Relaxed surfaces of P2O3 (P-1)

Miller indices refer to the conventional cell with roughly a = 4.9 Å, b = 6.8 Å, c = 24.9 Å, alpha = 86.9°, beta = 92.0°, gamma = 90.0°. A slab's termination, or an adsorbate's site, needn't be the most stable one. Unless it was free, the lattice is the bulk crystal's, which may come from another functional.

A (001) slab (36 O and 24 P atoms), relaxed in r2SCAN+rVV10 with the first 38 atoms held:
60
Lattice="4.8978 0 0 -0.0056 6.8247 0 0 0 35.0984" pbc="T T F"
P 1.459 3.322 11.786
O 2.696 4.354 12.045
O 0.237 4.371 12.075
O 1.448 0.159 12.398
P 3.905 4.383 13.06
O 1.457 2.567 13.257
O 3.891 5.903 13.501
P 1.451 1.03 13.557
O 3.898 3.377 14.095
O 0.229 0.921 14.56
O 2.669 0.917 14.564
P 3.894 6.784 14.798
O 1.446 5.057 15.02
O 3.897 6.188 16.123
P 1.446 4.448 16.35
O 0.232 3.457 16.582
O 2.659 3.457 16.582
P 3.895 3.448 17.583
O 1.445 5.358 17.601
P 1.449 0.155 17.901
O 3.896 1.922 17.961
O 3.895 4.43 18.633
O 0.228 0.07 18.978
O 2.669 0.07 18.979
P 3.898 0.988 19.261
O 1.447 2.743 19.488
O 3.898 1.62 20.576
P 1.448 3.375 20.803
O 0.219 4.293 21.087
O 2.676 4.293 21.085
O 1.445 6.758 21.431
O 1.449 2.441 22.103
P 3.896 4.208 22.164
P 1.45 0.915 22.481
O 3.894 5.829 22.463
O 0.215 0.906 23.483
O 2.686 0.906 23.482
P 3.894 6.74 23.714
P 1.838 1.093 6.835
P 1.843 4.5 6.828
P 3.3 6.213 6.846
P 3.305 2.795 6.862
P 0.869 1.077 8.873
P 4.301 2.79 8.891
P 0.853 4.519 8.85
P 4.278 6.214 8.882
O 1.446 5.003 23.944
O 3.893 6.133 25.045
P 1.446 4.41 25.271
O 0.217 3.449 25.509
O 2.675 3.449 25.508
O 1.448 0.995 25.976
P 3.895 3.351 26.515
O 1.447 5.295 26.565
O 3.895 1.819 26.838
P 1.441 6.814 27.011
O 3.894 4.237 27.661
O 0.226 0.011 28.01
O 2.662 0.018 28.018
P 3.897 1.047 28.296

A (001) slab (36 O and 24 P atoms), relaxed in r2SCAN+rVV10:
60
Lattice="4.8978 0 0 -0.0056 6.8247 0 0 0 36.9149" pbc="T T F"
P 3.649 1.033 6.919
O 2.42 2.067 7.206
O 4.883 2.062 7.2
O 3.646 4.675 7.546
P 1.2 2.1 8.205
O 3.65 0.267 8.377
O 1.196 3.618 8.641
P 3.645 5.556 8.697
O 1.2 1.111 9.258
O 2.417 5.463 9.686
O 4.874 5.463 9.687
P 1.196 4.503 9.94
O 3.645 2.83 10.198
O 1.197 3.885 11.257
P 3.647 2.212 11.514
O 2.428 1.251 11.768
O 4.869 1.255 11.766
O 3.644 5.602 12.193
P 1.199 1.147 12.755
O 3.651 3.094 12.815
O 1.188 6.432 13.052
P 3.638 4.614 13.246
O 1.202 2.014 13.918
O 2.408 4.636 14.232
O 4.846 4.652 14.261
P 1.185 5.684 14.523
P 1.812 1.108 17.435
P 3.274 6.218 17.427
P 3.301 2.79 17.454
P 1.829 4.484 17.45
P 0.86 1.074 19.48
P 4.291 2.788 19.488
P 0.838 4.522 19.465
P 4.264 6.216 19.461
P 1.482 3.323 22.392
O 0.259 4.37 22.683
O 2.718 4.354 22.654
O 1.471 0.168 22.996
P 3.927 4.393 23.669
O 1.479 2.574 23.863
O 3.914 5.912 24.1
P 1.474 1.035 24.16
O 3.92 3.404 24.722
O 0.244 0.931 25.147
O 2.701 0.927 25.149
P 3.917 6.795 25.401
O 1.47 5.121 25.658
O 3.919 6.176 26.717
P 1.471 4.503 26.975
O 0.25 3.543 27.228
O 2.691 3.543 27.228
O 1.473 1.071 27.657
P 3.919 3.45 28.218
O 1.471 5.388 28.274
O 3.92 1.914 28.538
P 1.472 0.081 28.709
O 3.919 4.331 29.369
O 0.253 0.114 29.709
O 2.687 0.119 29.715
P 3.922 1.149 29.996
